Relaxed structures: amorphous As29Ge29Se42

A learned potential made each cell by melting and quenching, and DFT then relaxed it at 0 K.

A cell of the glass, with its volume free (As28Ge28Se41), relaxed in r2SCAN+rVV10:
97
Lattice="13.7778 0 0 0 13.7778 0 0 0 13.7778" pbc="T T T"
Ge 5.95 3.94 0.119
Se 5.864 8.5 0.127
Se 1.574 10.173 0.329
Se 11.455 8.813 0.428
Se 11.156 13.689 0.4
Se 4.008 2.844 0.916
As 10.854 3.21 0.993
Se 5.072 12.07 1.002
As 12.735 1.614 1.131
Ge 7.757 9.422 1.319
Se 2.837 6.683 1.505
Se 8.331 12.945 1.751
As 11.727 5.352 1.881
Ge 5.128 7.179 1.909
Ge 2.909 11.477 1.88
Se 0.225 4.586 2.04
Se 6.658 5.278 1.998
Se 2.223 13.74 1.989
Ge 10.692 11.899 2.107
Ge 6.734 11.309 2.481
Se 8.827 7.96 2.856
Ge 4.492 3.923 3.207
Se 13.227 8.03 3.156
Ge 1.826 7.993 3.312
Se 6.154 2.052 3.447
Ge 12.786 1.514 3.728
Se 0.127 11.197 3.651
Ge 8.878 0.271 4.032
Ge 0.831 13.506 3.956
As 2.356 10.383 4.052
Se 11.302 13.335 4.076
Se 5.093 7.846 4.175
Ge 0.653 4.706 4.386
Se 2.063 2.836 4.643
Ge 7.394 8.293 4.796
Ge 6.913 10.786 4.912
Se 12.147 4.715 5.2
Ge 4.473 13.507 5.178
Se 1.968 6.552 5.274
Se 8.855 11.98 5.41
As 13.002 7.688 5.612
Se 10.84 8.978 5.604
Ge 6.629 2.625 5.666
As 8.323 6.178 5.914
Se 9.02 2.255 6.101
As 2.097 13.242 6.05
As 6.098 4.991 6.266
Se 5.168 11.294 6.478
Se 5.208 1.323 7.044
Se 12.971 1.466 6.955
Ge 1.773 1.767 7.01
Se 0.358 9.422 6.955
Ge 12.575 3.739 7.33
Ge 11.887 9.907 7.493
Ge 6.314 8.295 7.872
Se 11.447 12.211 7.854
Se 8.157 10.057 8.139
Ge 7.006 12.413 8.079
Se 0.675 4.988 8.212
Ge 8.924 3.009 8.345
As 8.295 6.772 8.333
As 7.045 4.668 8.498
As 3.19 9.299 8.786
Se 10.866 4.315 8.884
As 3.454 6.829 8.933
Se 1.526 12.477 9.143
Se 11.431 8.591 9.43
Se 3.529 3.461 9.65
Ge 12.916 12.435 9.716
Se 8.699 1.213 9.891
As 0.305 2.127 10.131
As 5.069 8.334 10.06
Ge 9.487 9.778 10.126
As 13.643 6.03 10.218
As 4.969 0.229 10.291
Se 6.033 11.899 10.387
Ge 5.689 3.915 10.457
As 1.496 9.131 10.594
As 12.468 0.594 11.14
Ge 6.732 1.801 11.139
As 2.139 6.749 11.054
Ge 2.401 2.233 11.434
As 1.916 12.413 11.547
Se 8.291 8.353 11.583
As 12.505 10.88 11.62
As 13.5 3.966 11.689
As 10.086 11.589 11.699
Se 5.761 5.557 12.148
As 3.034 10.269 12.187
As 3.602 0.267 12.343
As 11.069 3.489 12.328
Se 10.222 5.726 12.279
As 13.402 12.885 12.913
Se 1.699 3.728 13.17
Ge 9.422 9.672 13.237
Se 7.533 2.222 13.352
As 12.102 6.591 13.483

A cell of the glass, with its volume free (As30Ge30Se43), relaxed in r2SCAN+rVV10:
103
Lattice="14.1957 0 0 0 14.1957 0 0 0 14.1957" pbc="T T T"
As 3.596 4.744 0.077
As 12.707 2.25 0.212
Ge 2.435 12.62 0.444
Ge 8.037 1.52 0.779
Se 11.28 11.445 0.937
Se 0.737 2.482 1
Se 8.905 8.509 1.034
As 11.122 13.864 0.99
Se 7.435 12.143 1.215
Ge 5.485 3.496 1.256
Se 1.126 10.438 1.33
Se 4.338 7.679 1.438
As 5.717 1.008 1.47
Se 0.365 6.832 1.57
Ge 9.223 10.706 1.87
Ge 2.128 8.299 2.139
Se 3.154 13.638 2.588
Se 9.016 1.816 2.947
Se 2.733 4.452 3.21
As 6.468 4.712 3.207
Se 11.136 7.53 3.227
Ge 10.376 5.077 3.253
Ge 4.451 6.117 3.302
Se 5.062 10.364 3.334
Se 12.524 3.839 3.415
Ge 6.761 1.343 3.699
Ge 0.874 5.971 3.787
Se 13.939 13.824 4.01
Ge 4.681 12.567 4.135
Ge 1.438 11.818 4.248
Se 9.111 10.787 4.258
As 1.96 8.155 4.579
Ge 9.564 8.482 4.675
Ge 12.411 11.835 4.663
Se 7.411 7.448 4.824
As 5.451 3.112 4.854
Se 6.781 13.474 4.859
Ge 5.617 9.011 5.246
Ge 13.287 5.056 5.419
As 3.976 7.145 5.48
Ge 13.556 8.622 5.58
Se 9.7 4.714 5.734
Se 3.092 12.658 5.865
As 10.487 1.064 5.97
As 2.052 2.037 6.002
As 0.073 0.533 6.235
Se 14.091 10.954 6.34
As 12.579 2.336 6.493
As 11.415 13.122 6.64
Se 6.738 3.77 6.82
Se 1.131 4.07 6.804
Se 10.693 8.485 6.816
Se 6.195 10.359 7.144
As 9.409 12.048 7.438
Ge 9.975 6.247 7.492
Se 14.122 7.375 7.613
Se 5.086 0.356 8.234
Ge 2.817 1.214 8.281
As 9.869 1.716 8.267
Se 3.385 7.948 8.427
Ge 5.696 2.605 8.625
Se 7.924 6.634 8.631
Ge 4.449 10.02 8.743
Se 2.844 11.773 8.67
As 12.742 13.52 8.756
As 12.278 1.724 8.941
Se 11.501 5.216 9.01
As 1.206 8.871 8.959
As 10.732 10.776 9.139
As 9.043 13.745 9.215
Se 3.464 3.332 9.463
As 8.522 10.164 10.093
Se 7.452 2.981 10.219
As 1.473 0.408 10.292
As 11.032 12.921 10.423
Ge 8.941 7.74 10.491
As 0.766 7.169 10.693
As 12.788 8.428 10.914
Ge 2.45 12.415 10.894
Ge 11.132 6.573 10.955
Se 5.264 9.811 10.957
Ge 3.059 1.795 11.519
As 6.371 13.519 11.46
Se 0.473 4.101 11.68
Se 0.413 11.526 11.796
Ge 4.616 11.865 11.952
Ge 12.37 3.248 12.056
Se 4.717 5.029 12.134
Ge 6.101 3.1 12.154
Se 7.465 7.221 12.277
As 9.242 10.596 12.392
Se 2.157 8.001 12.467
As 5.024 0.95 12.739
Se 11.105 5.289 12.919
Ge 8.071 12.683 13.123
Ge 0.682 9.663 13.249
Ge 1.928 3.175 13.284
Se 12.695 8.771 13.277
As 9.553 0.449 13.36
As 7.397 9.302 13.486
Se 12.955 14.153 13.682
Se 7.537 3.806 13.996
Se 4.345 11.197 14.167

A cell of the glass, with its volume free (As28Ge28Se41), relaxed in r2SCAN+rVV10:
97
Lattice="13.8503 0 0 0 13.8503 0 0 0 13.8503" pbc="T T T"
As 13.438 10.353 0.036
Se 9.751 3.783 0.231
Ge 8.465 1.758 0.325
As 10.106 13.777 0.281
Se 6.511 12.244 0.511
Ge 13.614 2.115 0.727
Se 9.474 10.129 0.938
Se 3.483 7.052 1.171
Se 6.219 4.903 1.345
As 11.874 6.419 1.511
Ge 5.295 9.233 1.454
Se 13.454 13.778 1.84
As 0.879 3.985 1.902
As 0.168 7.523 1.966
As 2.022 13.214 2.063
Ge 8.031 6.728 2.29
Se 7.363 1.812 2.419
As 3.054 2.819 2.442
As 13.11 9.803 2.407
Ge 4.123 5.145 2.586
Ge 7.041 13.308 2.582
Ge 1.344 10.937 3.049
Se 4.814 12.816 3.219
Se 6.698 8.574 3.252
As 11.37 3.546 3.396
Se 10.777 7.522 3.36
Se 3.314 9.683 3.684
Se 8.812 12.344 3.87
Se 13.559 4.332 3.978
Se 7.956 5.22 4.354
Ge 10.278 5.469 4.541
Ge 12.609 13.619 4.58
As 2.989 2.418 4.83
Se 4.565 5.983 4.792
Ge 4.407 0.431 5.065
Se 0.74 11.993 5.132
Ge 3.078 7.848 5.298
Se 10.782 2.204 5.393
Se 11.136 10.372 5.635
Se 6.627 1.247 5.705
Se 0.985 6.946 5.839
Se 0.388 1.159 5.931
Ge 7.809 13.031 5.948
Se 7.788 7.79 6.483
Ge 13.482 10.125 6.536
Se 6.303 11.266 6.471
As 12.68 2.975 6.678
Se 11.004 5.748 6.795
Ge 4.372 12.625 6.95
As 4.215 8.901 7.278
As 12.133 13.578 7.322
As 2.713 10.874 7.547
Se 3.191 4.062 7.744
Ge 10.031 10.541 7.733
Ge 8.779 6.033 7.8
Ge 4.917 5.85 7.939
As 9.509 12.99 7.861
Ge 1.353 5.859 8.066
Ge 7.287 3.915 8.193
As 8.075 9.17 8.447
Se 13.31 11.828 8.594
Se 4.795 0.417 8.667
As 12.222 1.734 8.819
Se 3.169 7.506 8.936
Se 0.777 1.889 9.131
Se 9.329 2.999 9.292
As 11.817 9.965 9.358
Se 9.332 7.486 9.69
As 7.88 13.05 9.754
Ge 3.294 11.304 9.894
Ge 3.92 3.419 10.12
Se 5.938 5.025 10.143
As 3.089 13.756 10.319
Se 5.436 10.409 10.398
Ge 8.835 1.236 10.805
As 8.626 11.109 11.136
Ge 0.704 3.161 11.176
Se 12.306 3.932 11.232
Se 1.66 10.106 11.161
Se 2.267 4.947 11.296
As 11.083 11.198 11.332
Ge 4.451 8.701 11.832
As 10.965 0.593 11.956
Se 13.026 6.926 12.117
Se 7.066 1.858 12.272
Se 0.721 13.397 12.284
Se 4.428 13.667 12.358
As 1.558 1.714 12.955
Ge 11.607 2.648 13.106
As 10.91 7.178 13.152
Se 6.573 8.135 13.236
Ge 11.212 9.595 13.241
As 2.883 10.109 13.301
As 5.114 6.202 13.367
As 0.705 8.164 13.472
Ge 8.661 11.923 13.463
Ge 2.631 12.542 13.513

A cell of the glass, with its volume free (As30Ge30Se43), relaxed in r2SCAN+rVV10:
103
Lattice="14.1807 0 0 0 14.1807 0 0 0 14.1807" pbc="T T T"
Se 7.904 1.599 0.145
As 0.789 2.849 0.208
Se 2.864 13.801 0.459
As 12.388 5.205 0.679
Se 5.158 8.703 0.733
As 5.732 12.196 0.704
Ge 10.72 3.34 0.909
Ge 3.77 4.74 1.038
Se 9.707 12.555 0.982
As 7.891 10.943 1.261
Se 8.496 6.895 1.355
Ge 11.675 11.297 1.642
Ge 7.101 5.02 1.703
Se 1.015 7.924 1.76
As 13.922 3.984 2.188
As 1.579 5.626 2.246
Ge 13.069 0.574 2.308
Se 11.339 8.994 2.341
Ge 3.034 0.47 2.716
Se 5.136 5.938 2.664
Se 4 2.783 2.852
Se 1.889 11.597 2.902
Se 11.447 2.193 2.951
Se 6.883 0.319 3.168
Se 8.192 3.761 3.376
Ge 13.406 8.291 3.391
As 12.155 12.812 3.52
Se 0.905 1.049 3.634
Ge 6.264 2.485 3.869
Se 5.578 11.376 4.072
Ge 4.92 13.631 4.16
Se 3.548 8.412 4.414
Ge 0.057 11.928 4.438
Ge 3.374 10.728 4.534
As 13.285 6.128 4.623
As 1.578 6 4.691
Se 13.866 9.709 5.249
Se 7.406 8.669 5.348
As 8.973 13.091 5.447
Se 1.685 3.8 5.611
As 9.652 1.283 5.929
Ge 5.283 8.122 6.034
As 12.079 1.008 6.088
Se 6.018 2.47 6.248
Ge 7.98 6.304 6.193
Se 5.305 5.711 6.334
Ge 5.436 0.166 6.454
Se 10.545 11.695 6.616
Ge 0.992 12.72 6.644
Se 3.015 11.448 6.767
Se 1.695 0.786 7.069
As 13.473 6.657 7.09
Ge 0.092 4.288 7.334
Se 7.284 13.045 7.306
Se 10.718 4.217 7.517
As 1.582 7.653 7.48
Ge 11.672 13.452 7.771
As 12.488 2.641 7.951
Ge 3.775 0.318 8.227
Ge 8.63 1.146 8.3
Se 4.729 8.544 8.334
As 10.234 7.58 8.512
As 13.133 9.926 8.635
As 13.693 12.325 8.63
As 4.947 6.159 8.744
Se 8.084 6.6 8.656
As 1.336 9.591 9.045
Ge 2.479 6.076 9.139
As 11.653 5.662 9.225
Se 1.195 4.129 9.443
Se 10.435 0.091 9.583
Se 4.282 2.111 9.708
Se 9.011 10.64 9.676
Se 3.827 12.741 9.825
Se 8.527 3.337 10.681
As 10.002 8.711 10.722
Ge 10.675 4.352 11.048
Ge 12.243 9.811 10.973
Ge 0.599 12.318 11.012
Ge 3.285 0.488 11.181
Se 0.928 0.596 11.211
Se 5.575 10.053 11.206
Se 2.933 6.878 11.381
Ge 1.461 8.728 11.376
Ge 7.696 11.041 11.612
Se 7.671 13.42 11.578
As 12.474 2.817 11.664
Se 6.407 6.553 12.102
Se 13.463 8.101 12.122
As 12.333 12.069 12.079
Ge 8 4.821 12.452
As 13.796 4.487 12.941
Se 10.118 5.834 12.852
Se 2.275 10.297 13.124
As 4.202 1.165 13.352
As 11.387 1.554 13.43
Ge 4.692 10.46 13.352
As 8.777 9.795 13.451
Ge 6.362 14.083 13.452
As 6.578 3.536 13.937
Ge 7.169 7.978 13.853
As 13.605 0.767 14.131
Se 13.367 11.334 14.131

A cell of the glass, with its volume free (As28Ge28Se41), relaxed in r2SCAN+rVV10:
97
Lattice="13.9929 0 0 0 13.9929 0 0 0 13.9929" pbc="T T T"
Se 0.577 7.475 0.077
Se 11.382 2.438 0.548
Se 2.038 1.825 0.861
As 0.457 5.182 0.863
Se 9.151 8.272 0.96
Ge 10.988 4.704 1.211
Se 0.075 12.477 1.188
Ge 3.655 7.505 1.265
Se 8.746 5.095 1.925
As 2.656 5.35 2
Se 2.775 9.606 2.089
Ge 10.652 11.68 2.194
Ge 1.213 0.246 2.33
Se 6.267 2.256 2.395
As 12.678 5.898 2.544
Se 6.855 11.108 2.48
Se 5.641 7.028 2.595
Ge 8.945 9.925 2.614
Se 9.675 13.78 2.65
As 8.585 2.847 2.748
As 12.914 9.162 2.716
As 12.943 11.635 3.15
Se 2.817 12.925 3.514
Se 13.56 1.432 3.602
Ge 1.208 8.75 3.671
Ge 7.873 12.739 3.884
As 1.865 6.393 4.034
Ge 6.427 0.763 4.224
Ge 4.21 7.245 4.461
Ge 12.252 4.896 4.771
Ge 11.515 8.938 4.803
Ge 4.099 0.367 4.921
As 9.038 9.223 4.943
As 8.411 3.81 5.006
Se 3.22 2.597 5.191
Se 10.741 3.106 5.276
As 4.29 9.542 5.296
Ge 0.9 2.04 5.442
As 1.885 9.805 5.853
As 8.748 11.489 5.912
Se 11.713 6.874 6.024
As 11.04 12.572 5.972
Se 7.494 1.858 6.09
As 12.632 10.65 6.184
Se 13.888 4.004 6.414
Se 5.168 6.112 6.359
Ge 2.342 5.288 6.553
Se 4.606 12.675 6.57
Se 0.792 0.126 6.775
As 1.542 7.758 7.251
As 5.246 8.383 7.319
Se 10.886 13.118 8.328
As 11.887 9.959 8.415
Ge 13.547 8.174 8.832
Ge 1.465 0.988 8.908
Se 8.609 8.026 8.907
As 3.301 8.39 8.852
Ge 4.723 13.178 8.873
As 1.836 4.819 9.002
As 13.029 12.109 8.97
Se 7.154 4.577 9.16
Se 12.442 6.162 9.236
Se 6.172 1 9.27
As 3.125 2.771 9.419
Se 5.827 11.135 9.371
As 3.913 6.081 9.553
Se 2.552 13.053 9.88
As 13.25 1.429 9.95
Ge 6.744 6.852 10.191
Ge 8.995 10.222 10.18
Ge 10.216 6.724 10.496
Se 10.218 3.128 10.602
Se 0.681 8.865 10.837
As 13.81 3.628 10.886
Ge 8.076 4.029 11.245
Se 12.861 12.067 11.349
Se 10.891 8.992 11.4
Ge 6.98 0.508 11.478
Se 9.09 13.496 11.499
As 2.054 2.677 11.675
Ge 5.607 11.077 11.742
Ge 3.084 6.394 11.807
As 0.634 6.692 11.809
As 13.344 0.343 12.13
Ge 11.777 3.448 12.393
Se 7.805 6.082 12.37
Se 7.569 9.94 12.402
Se 3.652 9.978 12.552
Se 6.9 2.542 12.689
Se 5.362 13.231 12.725
Ge 1.955 0.33 12.77
Se 3.398 4.245 12.913
As 4.683 7.849 13.031
Se 11.459 5.741 13.114
Ge 8.386 12.248 13.544
Se 10.887 11.574 13.824
Ge 11.326 9.026 13.883

A cell of the glass, with its volume free (As30Ge30Se43), relaxed in r2SCAN+rVV10:
103
Lattice="14.0719 0 0 0 14.0719 0 0 0 14.0719" pbc="T T T"
Ge 4.118 0.536 0.265
Ge 9.667 8.031 0.315
Ge 5.532 7.708 0.48
As 3.658 9.408 0.673
Se 6.372 1.096 0.846
Ge 5.365 5.169 0.891
Se 10.119 5.741 0.949
Se 10.101 1.138 0.984
Se 5.333 11.133 1.076
Se 0.371 11.211 1.204
Se 8.971 11.592 1.323
Se 13.328 3.734 1.456
Ge 12.464 6.599 1.634
Ge 3.383 3.807 1.691
Se 11.489 9.085 1.672
Ge 13.882 13.445 1.74
As 7.634 8.17 1.825
Se 1.432 7.13 1.915
As 3.206 13.02 2.032
As 7.287 4.409 2.202
Ge 9.977 13.419 2.441
Ge 1.222 4.742 2.478
Se 1.471 0.383 3.066
Ge 7.946 10.323 3.083
As 4.202 9.085 3.546
Ge 10.046 6.494 3.555
Ge 5.655 11.108 3.55
Se 12.195 13.138 3.56
Se 3.946 2.681 3.695
Ge 12.589 3.482 3.725
As 7.448 6.299 3.808
As 6.348 2.897 3.94
Se 4.687 13.281 3.927
Ge 1.442 8.143 4.053
As 2.207 10.483 4.061
Se 8.38 13.894 4.075
Se 10.41 4.16 4.319
Se 0.536 4.318 4.738
Ge 12.018 1.328 4.859
Se 9.437 10.014 4.894
Se 13.43 8.01 5.104
Se 3.517 7.381 5.169
As 6.313 4.79 5.522
Ge 9.779 0.636 5.774
As 2.584 10.321 6.539
Se 6.476 11.716 6.539
As 9.683 6.914 6.651
Se 13.396 1.453 6.775
Ge 7.971 9.862 6.824
As 7.285 7.46 7.03
Ge 0.525 8.965 6.983
Se 7.968 1.373 7.123
Ge 7.838 3.746 7.061
Se 10.623 12.897 7.056
Se 3.61 4.461 7.209
As 1.52 12.459 7.254
Se 4.179 1.251 7.552
As 9.91 4.782 7.842
As 1.202 6.768 7.789
Se 12.933 10.287 7.982
As 12.95 6.069 8.226
As 2.388 2.684 8.326
Ge 12.016 0.245 8.366
Se 9.434 10.354 8.614
Ge 3.466 13.278 8.551
Ge 5.579 11.963 8.793
Ge 9.971 8.024 8.884
As 4.629 5.239 9.232
Se 6.718 3.72 9.285
Se 4.961 9.715 9.267
As 0.593 11.372 9.291
As 7.668 7.408 9.501
Se 10.877 1.923 9.607
Se 2.093 7.324 9.939
As 13.375 4.39 9.969
As 8.576 5.205 9.983
As 12.187 7.701 9.978
As 7.411 13.083 10.247
As 13.313 13.25 10.189
As 3.338 3.505 10.51
Se 11.479 11.753 10.693
Se 2.504 13.833 10.737
Ge 1.474 5.161 10.822
As 5.824 0.878 10.947
Ge 9.682 0.725 11.366
As 11.77 5.742 11.419
Ge 5.543 9.806 11.564
Se 7.329 11.386 11.961
Se 10.083 8.478 12.188
As 4.435 13.344 12.169
Se 6.284 7.665 12.293
Se 9.039 2.865 12.445
Se 3.349 10.021 12.445
Se 13.993 8.957 12.637
Se 5.708 4.35 12.724
Ge 6.82 2.181 12.824
As 10.838 11.744 12.993
Ge 11.334 0.1 13.217
Se 1.26 5.53 13.159
Ge 13.205 6.734 13.227
Se 13.614 0.574 13.804
Se 2.667 2.383 13.983
Ge 12.607 10.319 13.979
